Relaxed point defects in LiCdAl2AgS5 (C222)

Each is one defect in a periodic cell, named by the atoms that it adds and removes. Nearby atoms may have rearranged, and its site needn't be the most stable one. Unless it was free, the lattice is the bulk crystal's, which may come from another functional.

Pd in place of one Ag atom (Ag7Al16Cd8Li8PdS40, charge +1), relaxed in r2SCAN+rVV10:
80
Lattice="-11.3307 0 0 -5.6654 0 11.1209 -2.8327 13.4511 -5.5604" pbc="T T T"
S -4.311 12.042 -4.325
S -9.991 12.051 -4.319
Al -11.291 8.041 -2.807
Al -5.638 8.064 -2.764
Cd -14.167 10.796 -2.775
Cd -8.496 10.795 -2.788
Li -5.636 13.447 -2.789
S -12.7 6.55 -1.719
S -7.097 6.788 -1.623
S -4.069 4.096 -1.369
S -9.741 4.304 -1.265
S -10.146 9.318 -1.344
S -4.424 9.305 -1.317
S -12.661 12.047 -1.256
S -6.97 12.029 -1.268
Ag -13.992 7.911 -0.104
Li -11.328 0.018 -0.004
Li -5.661 0.054 -0.001
Al -8.536 2.722 0.016
Al -2.786 2.728 -0.039
Ag -5.661 5.508 0.001
Pd -11.335 5.831 0.002
Al -11.324 10.808 -0.004
Al -5.659 10.771 -0.007
Li -14.185 13.445 -0.021
Li -8.465 13.443 0.003
Ag -8.638 7.901 0.109
S -9.861 1.455 1.244
S -4.077 1.463 1.239
S -9.988 12.052 1.245
S -12.907 4.311 1.251
S -12.5 9.327 1.348
S -6.898 9.31 1.311
S -15.68 12.03 1.256
S -7.261 4.096 1.353
S -4.222 6.794 1.61
S -9.954 6.552 1.708
Li -8.517 0.002 2.749
Cd -11.381 2.724 2.728
Cd -5.637 2.622 2.782
Al -8.434 5.279 2.843
Al -14.169 5.454 2.765
Al -11.354 8.044 2.805
Al -5.678 8.07 2.755
Cd -14.157 10.804 2.784
Cd -8.484 10.807 2.769
S -7.092 6.726 3.899
S -12.748 6.726 3.956
S -9.679 4.048 4.239
S -4.001 4.13 4.17
S -10.128 9.331 4.183
S -15.833 9.352 4.191
S -7.146 1.351 4.278
S -12.826 1.452 4.288
S -18.337 12.043 4.322
S -12.658 12.053 4.315
Ag -5.672 5.433 5.547
Al -8.494 2.56 5.551
Al -14.159 2.691 5.553
Ag -11.312 5.424 5.577
Ag -8.484 8.014 5.554
Ag -14.149 8.08 5.55
Al -16.998 10.795 5.566
Al -11.316 10.797 5.551
S -9.837 1.347 6.825
S -4.158 1.45 6.817
S -7.31 4.046 6.866
S -12.985 4.124 6.94
S -18.181 9.327 6.936
S -12.479 9.353 6.925
S -15.56 6.734 7.155
S -9.887 6.727 7.207
Li -14.186 -0.001 8.342
Cd -11.352 2.611 8.32
Al -8.552 5.276 8.266
Al -14.149 5.448 8.344
Li -8.472 0 8.361
Cd -5.605 2.725 8.372
S -12.901 1.455 9.871
S -7.125 1.457 9.86

Pd in place of one Ag atom (Ag7Al16Cd8Li8PdS40, charge +2, atomic moments summing to 0.8 μB), relaxed in r2SCAN+rVV10:
80
Lattice="-11.3307 0 0 -5.6654 0 11.1209 -2.8327 13.4511 -5.5604" pbc="T T T"
S -4.321 12.04 -4.323
S -9.991 12.05 -4.323
Al -11.293 8.057 -2.814
Al -5.64 8.059 -2.764
Cd -14.169 10.803 -2.774
Cd -8.495 10.798 -2.792
S -12.696 6.553 -1.725
S -7.101 6.791 -1.613
S -4.067 4.102 -1.373
S -9.764 4.301 -1.25
S -10.144 9.319 -1.347
S -4.415 9.296 -1.319
S -12.663 12.049 -1.254
S -6.966 12.022 -1.268
Al -2.787 2.727 -0.057
Ag -13.989 7.9 -0.111
Li -11.329 0.016 -0.001
Li -5.662 0.065 -0.002
Al -8.531 2.722 0.033
Ag -5.66 5.506 -0.002
Pd -11.336 5.813 0.003
Al -11.325 10.805 -0.006
Al -5.663 10.755 -0.01
Li -14.192 13.449 -0.019
Li -8.459 13.449 0.006
Ag -8.644 7.895 0.114
S -9.86 1.449 1.246
S -4.067 1.476 1.24
S -12.885 4.303 1.242
S -9.988 12.051 1.241
S -12.503 9.326 1.347
S -6.909 9.303 1.313
S -15.688 12.017 1.257
S -7.258 4.1 1.357
S -4.217 6.794 1.603
S -9.957 6.556 1.713
Cd -11.368 2.711 2.741
Li -8.511 0.004 2.752
Li -2.804 0.005 2.773
Cd -5.636 2.621 2.785
Al -8.434 5.272 2.848
Al -14.156 5.467 2.76
Al -11.357 8.056 2.812
Al -5.675 8.068 2.753
Cd -14.156 10.802 2.785
Cd -8.487 10.813 2.771
S -7.091 6.724 3.899
S -12.743 6.729 3.966
S -9.683 4.05 4.245
S -3.992 4.142 4.159
S -15.832 9.349 4.191
S -10.122 9.329 4.187
S -7.141 1.349 4.279
S -12.831 1.459 4.292
S -18.338 12.044 4.322
S -12.657 12.051 4.316
Al -8.49 2.558 5.549
Ag -5.668 5.435 5.53
Al -14.158 2.706 5.553
Ag -11.315 5.423 5.588
Ag -8.485 8.001 5.551
Ag -14.157 8.076 5.559
Al -16.999 10.792 5.563
Al -11.318 10.788 5.551
S -9.837 1.349 6.823
S -4.146 1.457 6.817
S -7.301 4.048 6.859
S -18.193 9.327 6.93
S -12.483 9.345 6.926
S -12.993 4.137 6.955
S -15.569 6.732 7.152
S -9.888 6.724 7.204
Li -14.185 0.004 8.342
Cd -11.35 2.614 8.317
Al -8.55 5.27 8.257
Li -8.471 0.002 8.356
Cd -5.613 2.712 8.362
Al -14.16 5.462 8.357
S -12.907 1.466 9.867
S -7.122 1.452 9.858

Pd in place of one Ag atom (Ag17Al36Cd18Li18PdS90, charge -1), relaxed in r2SCAN+rVV10:
180
Lattice="-8.4981 -13.4511 0 8.4981 -13.4511 0 0 0 16.6813" pbc="T T T"
Ag 2.732 -19.009 0.012
Al 0.024 -16.075 0.001
Al 5.653 -16.116 0.002
Li -2.837 -13.456 0.007
Li 2.851 -13.436 0.008
Li 8.484 -13.433 0.019
Al -0.004 -10.805 -0.001
Al 5.698 -10.745 0.024
Ag -0.004 -5.455 -0.001
Ag -2.908 -18.833 0.082
S -1.593 -22.667 1.235
S 4.448 -17.598 1.314
S -1.156 -17.546 1.345
S 6.986 -14.865 1.255
S -4.344 -14.848 1.262
S 1.341 -14.817 1.272
S -6.998 -12.04 1.264
S -1.338 -12.049 1.257
S 4.353 -12.027 1.25
S -4.491 -9.34 1.344
S 1.647 -4.106 1.35
S 1.178 -9.345 1.352
S 1.308 -20.293 1.625
S -1.422 -6.73 1.647
S 4.219 -6.742 1.666
Cd -0.055 -24.146 2.679
Al -2.8 -21.53 2.736
Al 2.802 -21.503 2.76
Al 0.002 -18.88 2.758
Cd -2.818 -16.122 2.759
Cd 2.833 -16.13 2.76
Li -5.676 -13.44 2.787
Li -0.007 -13.443 2.793
Li 5.671 -13.436 2.779
Cd -2.856 -10.783 2.767
Cd 2.843 -10.788 2.777
Al -0.007 -8.063 2.782
Al -2.852 -5.393 2.763
Al 2.824 -5.394 2.787
Cd 0 -2.662 2.779
S -1.445 -20.164 3.917
S 4.238 -20.177 3.901
S 1.402 -6.725 3.923
S 1.644 -22.813 4.199
S -4.484 -17.55 4.205
S 1.179 -17.566 4.192
S -1.19 -9.353 4.211
S 4.497 -9.342 4.193
S -1.662 -4.11 4.198
S -7.001 -14.854 4.316
S -1.339 -14.855 4.312
S 4.33 -14.856 4.295
S -4.326 -12.057 4.318
S 1.336 -12.043 4.311
S 7.022 -12.013 4.275
Li -0.004 -26.88 5.537
Ag -0.003 -21.456 5.535
Al 0.004 -16.111 5.547
Al 5.663 -16.1 5.549
Al -5.677 -10.805 5.547
Al 5.676 -10.796 5.538
Ag 2.846 -8.01 5.546
Ag -2.842 -18.893 5.566
Ag 2.827 -18.898 5.555
Al -5.659 -16.099 5.562
Li -2.829 -13.454 5.569
Li 2.836 -13.453 5.551
Al -0.001 -10.803 5.564
Ag -2.846 -8.003 5.553
Ag -0.004 -5.429 5.559
S -4.324 -14.857 6.823
S 1.333 -14.853 6.801
S 7.005 -14.847 6.792
S -6.996 -12.06 6.813
S -1.327 -12.057 6.822
S 4.343 -12.05 6.794
S -1.647 -22.793 6.909
S -1.178 -17.558 6.911
S 4.482 -17.554 6.905
S -4.488 -9.352 6.907
S 1.189 -9.343 6.906
S 1.66 -4.105 6.917
S 1.411 -20.184 7.201
S -1.414 -6.727 7.195
S 4.245 -6.731 7.209
Cd 0.004 -24.239 8.336
Al -2.826 -21.508 8.342
Al 2.83 -21.514 8.337
Al 0.001 -18.849 8.344
Cd 2.825 -16.112 8.342
Li -5.66 -13.451 8.345
Li 5.674 -13.446 8.328
Cd -2.841 -10.793 8.339
Cd 2.846 -10.794 8.333
Al 0.001 -8.06 8.334
Al -2.828 -5.39 8.329
Cd 0.008 -2.647 8.334
Cd -2.825 -16.12 8.358
Li -0.009 -13.48 8.359
Al 2.841 -5.393 8.351
S -1.428 -20.165 9.482
S -4.234 -6.733 9.458
S 1.414 -6.728 9.472
S 1.654 -22.801 9.77
S -4.465 -17.578 9.791
S 1.187 -17.56 9.763
S -1.183 -9.344 9.764
S 4.49 -9.349 9.77
S -1.642 -4.102 9.758
S -6.986 -14.855 9.876
S -1.33 -14.89 9.91
S 4.343 -14.849 9.854
S -4.326 -12.058 9.876
S 7.002 -12.05 9.866
S 1.333 -12.049 9.857
Ag -0.014 -21.464 11.122
Ag 2.864 -18.883 11.093
Al -5.647 -16.105 11.128
Al 5.674 -16.096 11.114
Li -2.831 -13.466 11.134
Li 2.836 -13.451 11.098
Li -8.488 -13.444 11.119
Al -5.657 -10.802 11.132
Al -0.002 -10.805 11.116
Al 5.678 -10.8 11.131
Ag -2.839 -8.013 11.127
Ag 2.832 -8.011 11.117
Ag 0.006 -5.442 11.118
Ag -2.767 -18.85 11.197
Al -0.002 -16.154 11.176
S -4.308 -14.882 12.395
S 1.338 -14.832 12.35
S 7.006 -14.844 12.364
S 4.333 -12.063 12.357
S -6.999 -12.049 12.374
S -1.333 -12.049 12.371
S -1.647 -22.803 12.489
S 4.495 -17.543 12.465
S 1.182 -9.355 12.469
S -4.483 -9.345 12.476
S 1.648 -4.098 12.475
S -1.058 -17.638 12.573
S 1.455 -20.178 12.703
S -1.407 -6.726 12.755
S 4.237 -6.728 12.753
Cd 0.017 -24.232 13.944
Al -2.844 -21.513 13.916
Al 2.8 -21.504 13.916
Cd -2.756 -16.183 13.874
Cd 2.849 -16.067 13.883
Li -5.659 -13.457 13.899
Li -0.006 -13.464 13.9
Li 5.679 -13.437 13.903
Cd -2.852 -10.793 13.897
Cd 2.829 -10.815 13.897
Al 0.001 -8.063 13.897
Al -2.831 -5.396 13.891
Al 2.835 -5.395 13.897
Cd 0.001 -2.651 13.906
Al 0.115 -19.013 14.108
S -4.24 -6.719 15.02
S 1.413 -6.726 15.032
S -1.563 -20.131 15.097
S 1.648 -22.796 15.334
S -4.501 -17.532 15.316
S 1.251 -17.471 15.34
S 4.453 -9.371 15.313
S -1.184 -9.349 15.325
S -1.65 -4.106 15.323
S -7.015 -14.832 15.441
S -1.341 -14.848 15.438
S 4.354 -14.833 15.434
S -4.329 -12.063 15.435
S 1.325 -12.063 15.433
S 6.987 -12.043 15.442
Pd 0.45 -20.822 16.052
Al -5.673 -16.089 16.677
Al -5.677 -10.796 16.667
Ag -2.844 -7.998 16.669
Ag 2.839 -8.009 16.671

Pd in place of one Ag atom (Ag17Al36Cd18Li18PdS90, atomic moments summing to 0.8 μB), relaxed in r2SCAN+rVV10:
180
Lattice="-8.4981 -13.4511 0 8.4981 -13.4511 0 0 0 16.6813" pbc="T T T"
Li 0.001 -26.892 0
Pd -0.001 -21.359 0
Al -5.657 -16.103 0.001
Al 0 -16.107 0
Al 5.658 -16.103 -0.001
Li 2.85 -13.431 0.015
Al 0.001 -10.799 0
Al -5.684 -10.748 0.004
Ag 2.833 -7.983 0.008
Ag -0.001 -5.447 -0.001
Ag 2.771 -18.957 0.057
S 1.338 -14.852 1.244
S 6.991 -14.85 1.247
S -4.329 -14.846 1.247
S -1.33 -12.057 1.245
S -7.008 -12.017 1.246
S -1.633 -22.678 1.307
S -1.181 -17.574 1.343
S 4.468 -17.572 1.338
S 4.364 -12.01 1.252
S 1.183 -9.339 1.35
S -4.456 -9.343 1.363
S 1.645 -4.097 1.351
S -4.247 -20.143 1.639
S -1.414 -6.72 1.65
S 1.382 -20.292 1.662
Cd -0.027 -24.18 2.74
Al -2.845 -21.483 2.783
Al 2.858 -21.54 2.812
Al -0.009 -18.879 2.768
Cd -2.826 -16.115 2.766
Cd 2.835 -16.112 2.773
Li 0.004 -13.454 2.775
Li -5.674 -13.437 2.768
Li 5.67 -13.439 2.776
Cd -2.822 -10.807 2.787
Cd 2.832 -10.785 2.778
Al 0.002 -8.056 2.783
Al -2.837 -5.389 2.777
Al 2.828 -5.379 2.78
Cd -0.002 -2.65 2.776
S -1.431 -20.167 3.94
S 4.247 -20.164 3.927
S 1.418 -6.719 3.916
S 1.654 -22.814 4.226
S 1.183 -17.573 4.181
S -4.488 -17.539 4.206
S -1.179 -9.347 4.211
S 4.478 -9.336 4.203
S -1.653 -4.097 4.201
S -1.328 -14.859 4.3
S -7.001 -14.842 4.305
S 4.332 -14.847 4.3
S -4.328 -12.063 4.313
S 1.335 -12.051 4.305
S 7.004 -12.021 4.286
Li -0.005 -26.886 5.544
Al 0.005 -16.113 5.545
Ag 0.004 -21.458 5.56
Ag -2.852 -18.877 5.571
Ag 2.828 -18.883 5.569
Al -5.667 -16.087 5.56
Al 5.666 -16.094 5.554
Li -2.824 -13.459 5.558
Li 2.833 -13.451 5.554
Al -5.664 -10.819 5.568
Al 0.003 -10.803 5.561
Al 5.664 -10.794 5.551
Ag -2.83 -8.005 5.563
Ag 2.83 -8.002 5.563
Ag 0.001 -5.431 5.555
S 1.337 -14.86 6.798
S -4.329 -14.845 6.815
S 7.002 -14.843 6.799
S -6.998 -12.065 6.82
S -1.328 -12.057 6.812
S 4.333 -12.05 6.802
S -1.653 -22.797 6.912
S -1.178 -17.553 6.91
S 4.488 -17.546 6.913
S -4.481 -9.353 6.913
S 1.183 -9.346 6.915
S 1.649 -4.092 6.914
S 1.418 -20.175 7.207
S -1.411 -6.718 7.202
S 4.242 -6.721 7.212
Cd 0 -24.244 8.34
Al -2.836 -21.51 8.341
Al 2.837 -21.51 8.34
Al 0 -18.842 8.34
Cd -2.83 -16.108 8.34
Cd 2.83 -16.109 8.342
Li 0 -13.467 8.342
Li 5.663 -13.454 8.33
Cd -2.832 -10.798 8.341
Cd 2.832 -10.798 8.339
Al 0 -8.055 8.341
Al -2.827 -5.385 8.339
Al 2.827 -5.385 8.343
Cd 0 -2.643 8.341
Li -5.663 -13.454 8.351
S -1.418 -20.175 9.473
S -4.242 -6.722 9.47
S 1.411 -6.718 9.479
S 1.654 -22.798 9.768
S 1.179 -17.553 9.771
S -4.488 -17.546 9.769
S 4.481 -9.353 9.767
S -1.182 -9.347 9.766
S -1.649 -4.092 9.768
S -1.337 -14.861 9.884
S -7.002 -14.843 9.882
S 4.329 -14.845 9.866
S -4.331 -12.05 9.879
S 1.331 -12.057 9.869
S 6.999 -12.065 9.86
Li 0.005 -26.886 11.138
Ag -0.002 -21.458 11.118
Ag -2.829 -18.883 11.11
Ag 2.85 -18.878 11.11
Al -5.666 -16.094 11.128
Al -0.005 -16.113 11.137
Al 5.667 -16.087 11.122
Li -2.833 -13.451 11.128
Li 2.825 -13.459 11.125
Al -5.662 -10.794 11.129
Al -0.001 -10.803 11.119
Al 5.665 -10.819 11.112
Ag -2.828 -8.002 11.117
Ag 2.832 -8.004 11.117
Ag -0.002 -5.434 11.127
S 1.328 -14.859 12.382
S -4.332 -14.848 12.382
S 7.001 -14.842 12.377
S -1.332 -12.052 12.376
S 4.33 -12.063 12.368
S -7.002 -12.022 12.394
S -1.652 -22.814 12.454
S -1.183 -17.574 12.499
S 4.488 -17.54 12.475
S -4.477 -9.336 12.478
S 1.181 -9.346 12.47
S 1.653 -4.098 12.48
S 1.431 -20.168 12.742
S -4.247 -20.164 12.755
S -1.417 -6.72 12.767
Cd 0.03 -24.18 13.94
Al -2.857 -21.54 13.868
Al 2.846 -21.483 13.899
Al 0.009 -18.88 13.913
Cd -2.834 -16.113 13.907
Cd 2.827 -16.114 13.915
Li -0.003 -13.455 13.908
Li -5.669 -13.44 13.906
Li 5.676 -13.436 13.915
Cd -2.83 -10.786 13.902
Cd 2.824 -10.807 13.893
Al -0.001 -8.056 13.899
Al -2.828 -5.379 13.902
Al 2.838 -5.389 13.905
Cd 0.003 -2.65 13.905
S -1.383 -20.292 15.02
S 4.247 -20.143 15.043
S 1.415 -6.72 15.032
S -4.467 -17.572 15.343
S 1.181 -17.573 15.337
S -1.181 -9.341 15.331
S 4.458 -9.344 15.317
S -1.645 -4.096 15.33
S 1.634 -22.678 15.376
S -6.99 -14.851 15.434
S -1.338 -14.852 15.437
S 4.329 -14.845 15.434
S 1.333 -12.056 15.436
S -4.361 -12.01 15.429
S 7.012 -12.016 15.436
Ag -2.772 -18.958 16.624
Li -2.849 -13.432 16.667
Al 5.686 -10.748 16.677
Ag -2.829 -7.984 16.672
